Relaxed structures from a DFT study of an O vacancy near the interface of monoclinic HfO2(001) on amorphous SiO2

They can include metastable forms and reference structures, such as a clean host or a free molecule. Learned potentials proposed many of the starting structures, and made any amorphous part.

A periodic cell (Hf50O177Si39), relaxed in HSE06:
266
Lattice="11.4649 0 0 0.1224 11.5557 0 0 0 26.6217" pbc="T T T"
O 10.507 1.83 0.101
O 0.514 4.056 0.08
O 1.078 6.682 0.117
O 2.884 8.581 0.138
O 7.883 8.8 0.1
O 3.457 11.312 0.098
O 6.163 4.191 0.316
O 2.792 2.295 0.527
O 9.628 5.304 0.519
O 0.598 9.275 0.523
O 7.459 0.234 0.631
Hf 5.691 11.406 0.666
Hf 3.775 6.856 1.012
Hf 9.985 8.998 0.972
Hf 0.788 2.228 1.233
Hf 7.777 4.484 1.252
Hf 9.134 0.779 1.403
Hf 4.74 3.212 1.405
Hf 0.145 5.59 1.578
Hf 6.745 7.959 1.648
Hf 2.395 10.086 1.56
O 1.193 0.303 1.782
O 8.312 2.67 1.808
O 3.699 4.981 1.799
O 5.825 9.694 1.857
O 10.628 7.35 1.999
O 5.465 1.449 2.361
O 7.712 6.173 2.441
O 10.132 10.684 2.401
O 0.922 3.77 2.552
O 3.284 8.349 2.592
O 10.822 1.743 2.738
O 8.611 8.659 2.71
O 6.315 3.999 2.832
O 3.856 10.957 2.789
O 1.635 6.261 2.858
O 3.545 2.87 3.215
O 10.303 5.105 3.211
O 8.148 0.546 3.279
O 1.251 9.736 3.281
O 5.873 7.577 3.461
Hf 7.155 2.275 3.687
Hf 2.616 4.634 3.704
Hf 9.487 6.97 3.696
Hf 0.333 11.554 3.657
Hf 4.826 9.354 3.755
Hf 3.967 1.063 4.023
Hf 1.758 7.926 4.142
Hf 8.666 10.284 4.09
Hf 10.857 3.361 4.152
Hf 6.308 5.675 4.169
O 1.935 0.799 4.404
O 6.648 10.029 4.446
O 8.856 3.032 4.509
O 4.32 5.385 4.501
O 11.213 7.558 4.568
O 5.859 1.317 5.032
O 10.542 10.551 5.047
O 1.303 3.647 5.106
O 8.208 5.93 5.102
O 3.643 8.257 5.166
O 11.154 1.466 5.335
O 6.604 3.782 5.388
O 2.071 6.081 5.426
O 8.945 8.385 5.369
O 4.375 10.728 5.35
O 3.594 2.057 5.892
O 1.358 8.966 5.926
O 8.278 11.296 5.917
O 10.495 4.389 5.951
O 5.955 6.606 6.035
Hf 1.592 1.742 6.281
Hf 8.481 4.057 6.343
Hf 10.845 8.621 6.342
Hf 6.282 10.964 6.29
Hf 3.932 6.36 6.384
Hf 9.899 0.419 6.707
Hf 5.316 2.755 6.716
Hf 3.104 9.658 6.747
Hf 0.77 5.066 6.791
Hf 7.695 7.349 6.784
O 2.134 11.448 7.037
O 8.968 2.237 7.13
O 6.713 9.126 7.1
O 4.373 4.539 7.151
O 11.313 6.857 7.238
O 10.874 10.28 7.643
O 6.204 1.051 7.653
O 1.649 3.355 7.713
O 8.567 5.658 7.762
O 3.997 7.961 7.771
O 0.101 1.291 7.946
O 4.784 10.519 7.93
O 7.021 3.624 7.992
O 2.448 5.915 8.044
O 9.352 8.193 8.03
O 8.821 0.081 8.513
O 4.275 2.43 8.533
O 2.008 9.305 8.509
O 11.15 4.706 8.615
O 6.66 7.033 8.672
Hf 7.91 1.872 8.899
Hf 5.666 8.807 8.938
Hf 1.085 11.115 8.872
Hf 3.322 4.207 8.975
Hf 10.229 6.513 9.066
Hf 4.699 0.597 9.282
Hf 0.156 2.893 9.372
Hf 7.097 5.206 9.433
Hf 9.375 9.832 9.356
Hf 2.488 7.555 9.455
O 2.703 0.26 9.662
O 7.39 9.535 9.728
O 9.635 2.437 9.868
O 5.094 4.891 9.864
O 0.525 7.101 9.923
O 11.254 10.135 10.199
O 6.584 0.844 10.25
O 2.017 3.181 10.305
O 8.959 5.375 10.39
O 4.425 7.738 10.39
O 0.463 0.993 10.546
O 7.335 3.291 10.529
O 5.136 10.229 10.511
O 2.833 5.601 10.637
O 9.692 7.913 10.728
O 4.315 1.624 11.063
O 2.109 8.831 11.108
O 8.967 10.953 11.133
O 11.249 3.87 11.25
Hf 2.318 1.21 11.523
O 6.714 6.12 11.514
Hf 9.214 3.626 11.583
Hf 4.709 5.923 11.627
Hf 7.06 10.458 11.601
Hf 0.113 8.247 11.71
Hf 6.126 2.2 11.791
Hf 10.753 11.532 11.829
Hf 3.852 9.464 11.897
Hf 1.551 4.591 12.03
O 3.019 11.139 12.339
Hf 8.407 7.032 12.386
O 7.522 8.76 12.375
O 5.007 3.857 12.489
O 1.46 6.869 12.574
O 11.011 9.835 12.707
O 9.632 1.649 12.794
O 2.538 2.89 12.844
O 7.2 0.672 12.875
O 7.611 3.071 13.036
O 4.004 7.703 12.995
O 9.344 4.943 13.083
O 5.453 10.508 13.083
O 0.685 0.648 13.152
O 10.48 7.068 13.174
O 3.284 5.386 13.27
Si 3.993 3.108 13.54
O 4.775 1.6 13.595
Si 8.244 1.705 13.641
O 0.466 4.774 13.649
Si 2.715 6.878 13.587
Si 10.582 5.579 13.933
Si 5.029 0.054 14.231
O 1.599 9.818 14.265
O 8.067 6.926 14.364
Si 0.819 11.275 14.465
O 3.89 3.513 15.054
O 2.307 7.403 15.064
O 10.782 11.008 15.065
O 3.918 11.055 15.07
O 8.192 1.683 15.264
O 6.13 0.256 15.382
O 10.408 5.378 15.533
Si 1.615 8.794 15.533
O 8.966 9.093 15.57
O 1.506 0.402 15.713
Si 8.221 7.651 15.776
O 11.536 8.633 15.953
Si 10.356 9.758 16.016
Si 6.885 1.39 16.23
Si 2.894 11.124 16.298
O 5.995 2.743 16.437
O 6.765 7.857 16.421
Si 4.601 3.585 16.488
O 2.453 9.596 16.675
O 4.763 5.161 16.777
O 9.014 6.865 16.982
Si 10.248 5.833 17.072
O 3.526 2.969 17.512
O 10.248 10.298 17.516
O 3.405 0.323 17.563
O 0.134 6.561 17.579
O 4.566 7.714 17.648
O 7.207 0.779 17.689
Si 6.074 8.321 17.785
Si 4.187 6.156 17.922
O 6.314 9.906 17.875
O 2.607 6.005 18.113
O 10.019 4.656 18.205
Si 3.074 1.691 18.37
O 1.502 1.71 18.698
Si 7.036 11.087 18.711
Si 1.19 6.365 18.776
Si 10.069 10.578 19.08
O 6.636 7.701 19.187
O 4.953 5.672 19.256
O 10.746 0.37 19.444
O 8.471 10.691 19.367
O 1.318 7.708 19.644
O 3.977 1.73 19.689
Si 10.709 4.366 19.676
O 0.65 5.169 19.717
Si 0.388 1.462 19.851
O 10.749 9.387 19.947
O 5.962 11.401 19.871
O 11.019 2.825 19.997
Si 6.121 6.44 20.052
O 7.359 5.457 20.312
Si 0.73 8.914 20.514
O 1.825 10.117 20.46
Si 4.824 0.793 20.683
O 9.778 4.855 20.906
O 1.191 0.994 21.199
O 5.828 1.729 21.516
Si 8.317 5.022 21.536
O 5.444 6.83 21.482
O 3.81 11.545 21.548
Si 2.207 11.233 21.585
O 5.189 4.203 21.994
O 7.727 3.616 22.144
O 0.568 8.479 22.07
Si 6.229 3.018 22.374
Si 5.03 5.71 22.573
O 8.307 6.213 22.658
O 1.738 10.609 23.025
O 3.566 5.868 23.177
Si 0.777 9.333 23.426
O 6.032 5.822 23.833
O 6.053 2.49 23.904
Si 7.412 6.616 23.962
O 10.808 9.819 23.968
O 7.109 8.175 24.223
O 10.15 0.704 24.344
O 11.334 2.983 24.419
O 1.754 4.788 24.491
O 8.303 10.397 24.501
O 3.543 1.437 24.609
Si 3.285 5.225 24.646
O 1.38 8.422 24.613
O 10.701 5.47 24.759
Si 9.826 10.764 24.81
Si 4.816 2.437 24.918
O 4.151 3.894 24.976
Si 0.359 4.374 25.099
Si 11.124 1.615 25.21
O 8.154 6.03 25.275
Si 7.271 9.409 25.279
O 1.144 1.054 25.691
O 5.949 10.217 25.687
Si 9.686 6.211 25.768
O 3.65 6.251 25.798
Si 2.774 1.09 25.996
O 10.102 7.731 25.991
Si 1.388 8.171 26.209
O 5.233 1.838 26.384
O 9.975 10.752 26.428

A periodic cell (Hf50O177Si39, charge -1, net moment 1 μB), relaxed in HSE06:
266
Lattice="11.4649 0 0 0.1224 11.5557 0 0 0 26.6217" pbc="T T T"
O 10.494 1.84 0.101
O 0.509 4.059 0.087
O 1.045 6.678 0.108
O 2.884 8.566 0.141
O 7.892 8.83 0.112
O 3.428 11.291 0.085
O 6.08 4.085 0.272
O 2.771 2.289 0.516
O 9.61 5.32 0.544
O 0.596 9.276 0.524
O 7.444 0.234 0.635
Hf 5.677 11.346 0.668
Hf 3.825 6.857 1.017
Hf 9.962 9.016 0.975
Hf 0.773 2.234 1.235
Hf 7.651 4.608 1.207
Hf 9.09 0.841 1.409
Hf 4.698 3.181 1.396
Hf 0.134 5.604 1.59
Hf 6.774 7.824 1.615
Hf 2.389 10.079 1.557
O 1.187 0.309 1.784
O 8.273 2.734 1.801
O 3.682 4.973 1.814
O 5.788 9.665 1.819
O 10.622 7.369 2.01
O 5.455 1.455 2.372
O 10.115 10.722 2.395
O 0.918 3.773 2.553
O 7.791 6.145 2.606
O 3.269 8.35 2.593
O 10.814 1.763 2.744
O 8.617 8.68 2.723
O 6.265 4.042 2.816
O 3.846 10.963 2.781
O 1.624 6.268 2.871
O 3.511 2.854 3.225
O 8.137 0.582 3.287
O 10.353 5.14 3.266
O 1.239 9.741 3.279
O 5.855 7.54 3.45
Hf 0.205 0.005 3.645
Hf 7.152 2.325 3.651
Hf 2.625 4.64 3.689
Hf 9.482 6.988 3.711
Hf 4.855 9.34 3.699
Hf 3.974 1.056 4.019
Hf 1.764 7.934 4.138
Hf 8.667 10.302 4.067
Hf 10.86 3.377 4.152
Hf 6.322 5.679 4.196
O 1.932 0.794 4.413
O 6.656 10.033 4.435
O 8.855 3.061 4.513
O 4.32 5.38 4.52
O 11.227 7.578 4.585
O 5.864 1.333 5.03
O 10.541 10.556 5.044
O 1.305 3.651 5.114
O 8.225 5.941 5.179
O 3.65 8.256 5.163
O 11.151 1.47 5.338
O 4.385 10.724 5.335
O 6.606 3.791 5.387
O 2.068 6.091 5.436
O 8.947 8.398 5.382
O 3.597 2.055 5.9
O 1.367 8.985 5.931
O 8.28 11.303 5.917
O 10.503 4.38 5.981
O 5.957 6.622 6.056
Hf 1.594 1.748 6.269
Hf 8.488 4.068 6.345
Hf 10.855 8.63 6.334
Hf 6.286 10.972 6.268
Hf 3.933 6.368 6.375
Hf 9.9 0.423 6.695
Hf 5.319 2.756 6.704
Hf 3.118 9.665 6.727
Hf 0.778 5.072 6.786
Hf 7.708 7.355 6.794
O 2.143 11.456 7.042
O 8.971 2.238 7.134
O 6.718 9.137 7.103
O 4.377 4.542 7.156
O 11.315 6.863 7.245
O 10.879 10.291 7.646
O 6.211 1.058 7.653
O 1.655 3.364 7.72
O 8.578 5.661 7.801
O 4.003 7.973 7.774
O 0.107 1.299 7.948
O 4.789 10.531 7.926
O 7.026 3.633 7.994
O 2.456 5.925 8.049
O 9.359 8.201 8.04
O 8.826 0.087 8.517
O 4.283 2.434 8.536
O 2.015 9.311 8.508
O 11.163 4.715 8.633
O 6.664 7.041 8.688
Hf 7.915 1.877 8.89
Hf 5.672 8.816 8.926
Hf 1.093 11.119 8.86
Hf 3.328 4.211 8.966
Hf 10.238 6.518 9.065
Hf 4.709 0.602 9.272
Hf 9.383 9.843 9.348
Hf 0.165 2.897 9.366
Hf 7.107 5.212 9.433
Hf 2.495 7.565 9.443
O 2.713 0.26 9.666
O 7.398 9.54 9.73
O 9.641 2.445 9.87
O 5.101 4.896 9.866
O 0.534 7.114 9.926
O 6.59 0.846 10.25
O 11.259 10.137 10.201
O 2.024 3.18 10.309
O 8.963 5.39 10.42
O 4.426 7.742 10.393
O 0.471 0.995 10.546
O 7.342 3.296 10.53
O 5.144 10.232 10.508
O 2.836 5.601 10.637
O 9.699 7.916 10.736
O 4.323 1.626 11.065
O 2.113 8.843 11.108
O 8.973 10.957 11.136
O 11.257 3.871 11.258
Hf 2.328 1.21 11.515
O 6.715 6.126 11.523
Hf 9.223 3.631 11.582
Hf 4.712 5.93 11.617
Hf 7.068 10.455 11.595
Hf 0.121 8.256 11.705
Hf 6.134 2.202 11.784
Hf 10.759 11.535 11.823
Hf 3.855 9.469 11.89
Hf 1.561 4.59 12.022
O 3.03 11.146 12.35
Hf 8.42 7.029 12.371
O 7.537 8.759 12.376
O 5.014 3.855 12.49
O 1.466 6.879 12.572
O 11.021 9.843 12.712
O 9.638 1.645 12.801
O 2.544 2.889 12.844
O 7.203 0.673 12.876
O 7.616 3.072 13.038
O 4.007 7.718 13.001
O 9.359 4.934 13.096
O 5.463 10.503 13.083
O 0.687 0.648 13.155
O 10.489 7.068 13.175
O 3.294 5.393 13.267
Si 4 3.103 13.534
O 4.78 1.597 13.598
Si 8.247 1.705 13.639
Si 2.722 6.883 13.582
O 0.486 4.782 13.653
Si 10.598 5.58 13.932
Si 5.032 0.049 14.225
O 1.603 9.812 14.266
O 8.074 6.922 14.36
Si 0.818 11.268 14.459
O 3.894 3.511 15.049
O 2.311 7.397 15.065
O 3.924 11.046 15.07
O 10.786 11.001 15.073
O 8.191 1.682 15.264
O 6.13 0.249 15.383
O 10.428 5.382 15.535
Si 1.618 8.787 15.531
O 8.968 9.086 15.581
O 1.508 0.394 15.71
Si 8.221 7.641 15.771
O 11.54 8.625 15.953
Si 10.36 9.749 16.019
Si 6.886 1.383 16.227
Si 2.896 11.117 16.292
O 5.992 2.735 16.442
O 6.764 7.847 16.416
Si 4.598 3.577 16.484
O 2.455 9.59 16.675
O 4.758 5.154 16.776
O 9.007 6.851 16.98
Si 10.249 5.83 17.071
O 3.52 2.961 17.504
O 10.256 10.287 17.522
O 3.406 0.315 17.559
O 0.123 6.571 17.596
O 4.564 7.706 17.646
O 7.21 0.768 17.686
Si 6.076 8.306 17.784
Si 4.179 6.15 17.919
O 6.321 9.891 17.877
O 2.598 6.003 18.107
O 10.025 4.646 18.199
Si 3.074 1.683 18.364
O 1.502 1.699 18.695
Si 7.039 11.077 18.709
Si 1.186 6.365 18.783
Si 10.074 10.57 19.084
O 6.633 7.68 19.183
O 4.939 5.661 19.253
O 10.747 0.364 19.447
O 8.475 10.684 19.366
O 3.981 1.724 19.68
Si 10.706 4.359 19.675
O 0.646 5.166 19.72
O 1.325 7.705 19.652
Si 0.392 1.455 19.852
O 5.962 11.394 19.864
O 11.024 2.819 19.992
O 10.754 9.38 19.952
Si 6.113 6.42 20.052
O 7.346 5.428 20.297
Si 0.736 8.911 20.524
O 1.828 10.117 20.46
Si 4.829 0.791 20.679
O 9.765 4.841 20.897
O 1.196 0.99 21.199
O 5.835 1.731 21.5
Si 8.304 5.013 21.532
O 5.438 6.817 21.476
O 3.815 11.543 21.541
Si 2.213 11.229 21.589
O 5.183 4.196 21.993
O 0.578 8.476 22.076
O 7.719 3.61 22.151
Si 6.22 3.011 22.384
Si 5.023 5.703 22.578
O 8.291 6.22 22.627
O 1.749 10.603 23.024
O 3.56 5.871 23.177
Si 0.78 9.333 23.437
O 6.035 5.815 23.826
O 6.034 2.462 23.9
Si 7.419 6.603 23.96
O 10.81 9.833 23.951
O 7.129 8.158 24.237
O 10.139 0.712 24.338
O 11.327 2.988 24.425
O 1.746 4.789 24.486
O 8.306 10.388 24.488
O 3.504 1.427 24.585
Si 3.277 5.22 24.648
O 1.378 8.423 24.621
O 10.706 5.479 24.773
Si 9.824 10.768 24.807
Si 4.79 2.412 24.915
O 4.133 3.874 24.931
Si 0.356 4.378 25.111
Si 11.111 1.619 25.213
O 8.177 5.969 25.232
Si 7.281 9.403 25.288
O 1.127 1.045 25.686
O 5.947 10.209 25.657
O 3.652 6.236 25.799
Si 9.681 6.21 25.785
Si 2.761 1.077 25.989
O 10.076 7.737 25.992
Si 1.386 8.163 26.221
O 5.171 1.778 26.369
O 9.981 10.757 26.418

A periodic cell (Hf50O177Si39, charge -2), relaxed in HSE06:
266
Lattice="11.4649 0 0 0.1224 11.5557 0 0 0 26.6217" pbc="T T T"
O 10.53 1.845 0.103
O 0.536 4.062 0.095
O 1.044 6.673 0.102
O 3.466 11.308 0.103
O 2.955 8.552 0.159
O 7.952 8.857 0.154
O 6.151 4.149 0.269
O 2.795 2.306 0.509
O 9.667 5.289 0.516
O 0.655 9.269 0.502
O 7.476 0.25 0.631
Hf 5.713 11.394 0.69
Hf 10.019 9 0.969
Hf 3.987 6.929 1.127
Hf 7.769 4.49 1.198
Hf 0.804 2.263 1.252
Hf 9.146 0.808 1.415
Hf 4.759 3.232 1.422
Hf 0.144 5.621 1.618
Hf 2.37 10.098 1.554
O 1.214 0.34 1.791
O 8.332 2.693 1.806
O 3.747 4.992 1.838
Hf 6.865 7.962 1.806
O 5.836 9.691 1.89
O 10.626 7.36 2.011
O 5.471 1.453 2.366
O 7.793 6.13 2.392
O 10.166 10.746 2.404
O 0.935 3.786 2.567
O 3.178 8.438 2.592
O 10.828 1.778 2.745
O 8.703 8.758 2.658
O 6.337 4.026 2.8
O 3.861 10.952 2.801
O 1.637 6.269 2.886
O 5.313 7.255 2.96
O 3.528 2.853 3.207
O 10.312 5.118 3.245
O 8.139 0.568 3.279
O 1.203 9.768 3.28
Hf 0.205 0.027 3.658
Hf 7.16 2.325 3.688
Hf 2.657 4.653 3.698
Hf 9.352 6.992 3.72
Hf 4.792 9.33 3.712
Hf 3.977 1.065 4.014
Hf 6.354 5.821 4.142
Hf 1.702 7.941 4.131
Hf 8.68 10.314 4.084
Hf 10.865 3.396 4.155
O 1.949 0.797 4.418
O 6.64 9.993 4.429
O 8.878 3.007 4.525
O 4.319 5.34 4.56
O 11.184 7.582 4.578
O 5.858 1.303 5.024
O 1.331 3.646 5.12
O 10.543 10.588 5.054
O 8.321 5.81 5.181
O 3.642 8.238 5.15
O 11.17 1.469 5.349
O 4.369 10.705 5.335
O 6.617 3.742 5.382
O 2.046 6.096 5.446
O 8.987 8.468 5.39
O 3.606 2.054 5.897
O 1.362 8.989 5.925
O 8.268 11.315 5.913
O 10.524 4.335 5.998
O 5.932 6.608 6.022
Hf 1.602 1.748 6.269
Hf 8.479 4.059 6.337
Hf 10.851 8.61 6.339
Hf 6.278 10.963 6.255
Hf 3.925 6.339 6.356
Hf 9.904 0.422 6.695
Hf 5.329 2.756 6.697
Hf 7.696 7.36 6.663
Hf 3.11 9.65 6.725
Hf 0.779 5.056 6.784
O 6.707 9.131 7.079
O 2.148 11.451 7.051
O 8.984 2.222 7.157
O 4.383 4.53 7.179
O 11.322 6.845 7.25
O 6.21 1.051 7.652
O 1.658 3.352 7.733
O 10.88 10.291 7.65
O 8.572 5.663 7.786
O 3.991 7.966 7.764
O 4.786 10.523 7.92
O 0.107 1.291 7.957
O 7.021 3.623 7.996
O 9.36 8.195 8.027
O 2.455 5.909 8.056
O 8.814 0.067 8.516
O 4.277 2.417 8.542
O 2.003 9.298 8.504
O 11.156 4.702 8.641
O 6.635 7.019 8.643
Hf 7.915 1.864 8.883
Hf 5.678 8.79 8.897
Hf 1.088 11.108 8.857
Hf 3.328 4.196 8.966
Hf 10.22 6.508 9.039
Hf 4.708 0.587 9.264
Hf 9.379 9.825 9.331
Hf 0.16 2.888 9.366
Hf 7.105 5.216 9.397
Hf 2.486 7.551 9.428
O 2.712 0.239 9.677
O 7.396 9.514 9.728
O 9.64 2.424 9.887
O 5.1 4.885 9.871
O 0.522 7.112 9.92
O 6.584 0.83 10.249
O 11.251 10.119 10.203
O 2.017 3.164 10.321
O 8.95 5.38 10.41
O 4.415 7.726 10.386
O 0.469 0.979 10.549
O 7.336 3.285 10.524
O 5.143 10.214 10.501
O 2.826 5.587 10.636
O 9.687 7.903 10.739
O 4.321 1.611 11.071
O 2.105 8.841 11.101
O 8.966 10.947 11.132
O 11.25 3.868 11.263
Hf 2.327 1.199 11.513
O 6.712 6.139 11.525
Hf 9.212 3.634 11.569
Hf 4.712 5.928 11.6
Hf 7.062 10.446 11.581
Hf 0.114 8.254 11.69
Hf 6.133 2.197 11.771
Hf 10.749 11.526 11.814
Hf 3.845 9.465 11.874
Hf 1.557 4.58 12.015
Hf 8.415 7.031 12.367
O 7.541 8.762 12.39
O 3.026 11.139 12.366
O 5.013 3.845 12.486
O 1.457 6.879 12.565
O 11.02 9.841 12.716
O 9.634 1.632 12.806
O 7.193 0.667 12.874
O 2.541 2.881 12.853
O 7.613 3.067 13.034
O 3.997 7.729 13.003
O 9.354 4.933 13.097
O 5.459 10.495 13.079
O 0.675 0.642 13.158
O 10.484 7.068 13.181
O 3.293 5.396 13.256
Si 4.001 3.096 13.53
O 4.771 1.589 13.613
Si 8.241 1.698 13.63
Si 2.715 6.882 13.569
O 0.487 4.782 13.656
Si 10.596 5.577 13.927
Si 5.026 0.038 14.219
O 1.595 9.799 14.268
O 8.069 6.922 14.372
Si 0.808 11.253 14.452
O 3.913 3.536 15.04
O 2.303 7.381 15.061
O 3.927 11.028 15.077
O 10.781 10.989 15.086
O 8.182 1.678 15.259
O 6.125 0.235 15.383
O 10.427 5.376 15.537
Si 1.61 8.77 15.526
O 8.958 9.086 15.611
O 1.503 0.378 15.705
Si 8.219 7.634 15.782
O 11.532 8.607 15.954
Si 10.36 9.738 16.03
Si 6.881 1.372 16.22
Si 2.887 11.097 16.287
O 6.767 7.836 16.447
O 5.984 2.719 16.453
Si 4.594 3.568 16.483
O 2.446 9.571 16.674
O 4.764 5.135 16.819
O 9.01 6.843 16.991
Si 10.253 5.822 17.071
O 3.495 2.939 17.476
O 10.278 10.272 17.539
O 3.386 0.292 17.564
O 0.127 6.561 17.601
O 7.218 0.76 17.68
O 4.56 7.698 17.659
Si 6.068 8.308 17.802
Si 4.181 6.143 17.948
O 6.305 9.895 17.888
O 2.599 5.994 18.131
O 10.029 4.64 18.204
Si 3.06 1.669 18.353
O 1.491 1.695 18.698
Si 7.04 11.079 18.709
Si 1.183 6.364 18.795
Si 10.077 10.563 19.096
O 6.612 7.705 19.218
O 4.934 5.678 19.294
O 8.474 10.673 19.363
O 10.738 0.365 19.461
O 3.978 1.728 19.661
Si 10.701 4.36 19.685
O 0.642 5.167 19.734
O 1.318 7.706 19.661
Si 0.387 1.453 19.862
O 5.976 11.417 19.871
O 11.021 2.819 20.004
O 10.754 9.383 19.979
Si 6.101 6.446 20.094
O 7.347 5.469 20.33
Si 0.741 8.912 20.544
O 1.832 10.118 20.464
Si 4.83 0.813 20.673
O 9.76 4.848 20.902
O 1.197 0.989 21.203
O 3.698 0 21.531
O 5.819 1.773 21.488
O 5.431 6.84 21.519
Si 8.308 5.036 21.557
Si 2.221 11.231 21.593
O 5.17 4.227 22.029
O 0.599 8.477 22.094
O 7.712 3.63 22.154
Si 6.212 3.037 22.395
Si 5.031 5.731 22.637
O 8.318 6.231 22.662
O 1.777 10.602 23.028
O 3.591 5.93 23.272
Si 0.817 9.328 23.463
O 6.054 2.462 23.9
O 6.074 5.814 23.855
Si 7.447 6.614 24.005
O 10.852 9.834 23.98
O 10.166 0.714 24.341
O 7.157 8.166 24.275
O 11.368 2.985 24.43
O 1.79 4.78 24.508
O 8.339 10.38 24.521
O 3.548 1.432 24.607
O 1.444 8.418 24.627
Si 3.309 5.239 24.735
O 10.738 5.47 24.75
Si 9.856 10.771 24.828
Si 4.824 2.424 24.936
O 4.18 3.888 24.949
Si 0.392 4.377 25.122
Si 11.147 1.615 25.22
O 8.204 5.971 25.271
Si 7.312 9.401 25.346
O 1.159 1.023 25.668
O 5.983 10.226 25.698
Si 9.73 6.204 25.778
O 3.656 6.202 25.926
Si 2.782 1.085 26.003
O 10.099 7.736 25.97
Si 1.468 8.135 26.231
O 5.233 1.811 26.388
O 10.032 10.779 26.435
